Relaxed crystal structures

Na6HfO5 (I4mm), relaxed in HSE06:
{"group": "I4mm", "cell": {"a": 7.636, "c": 5.446}, "sites": [["Na", "4b", 0, 0.5, 0], ["Na", "8c", 0.1989, 0.1989, 0.106], ["Hf", "2a", 0, 0, 0.6594], ["O", "2a", 0, 0, 0.2985], ["O", "8d", 0.263, 0, 0.7606]]}

Na3HfF7 (Fmm2), relaxed in HSE06:
{"group": "Fmm2", "cell": {"a": 7.42, "b": 10.589, "c": 7.797}, "sites": [["Hf", "4a", 0, 0, 0], ["Na", "4a", 0, 0, 0.5477], ["Na", "8b", 0.25, 0.25, 0.2834], ["F", "4a", 0, 0, 0.2623], ["F", "16e", 0.2096, 0.1227, 0.0413], ["F", "8c", 0, 0.1205, 0.7891]]}

Na3HfF7 (Cm), relaxed in HSE06:
{"group": "Cm", "cell": {"a": 7.618, "b": 7.828, "c": 6.593, "beta": 128.32}, "sites": [["Hf", "2a", 0, 0, 0], ["Na", "2a", 0.5584, 0, 1.0327], ["Na", "4b", 0.5145, 0.2314, 0.4632], ["F", "2a", 0.326, 0, 0.1357], ["F", "2a", 0.9351, 0, 0.2634], ["F", "2a", 0.6539, 0, 0.7653], ["F", "4b", 0.12, 0.2288, 0.1978], ["F", "4b", 0.9249, 0.171, 0.7224]]}

Na2HfF6 (R3), relaxed in HSE06:
{"group": "R3", "cell": {"a": 5.761, "c": 15.262}, "sites": [["Hf", "3a", 0, 0, 0], ["Na", "3a", 0, 0, 0.4932], ["Na", "3a", 0, 0, 0.7006], ["F", "9b", 0.2693, -0.0302, 0.0769], ["F", "9b", 0.7633, 1.0885, 0.9295]]}

NaHfF5 (Fmm2), relaxed in HSE06:
{"group": "Fmm2", "cell": {"a": 6.164, "b": 5.373, "c": 12.561}, "sites": [["Hf", "4a", 0, 0, 0], ["Na", "4a", 0, 0, 0.7271], ["F", "4a", 0, 0, 0.1622], ["F", "8b", 0.25, 0.25, 0.041], ["F", "8c", 0, 0.2306, 0.8781]]}
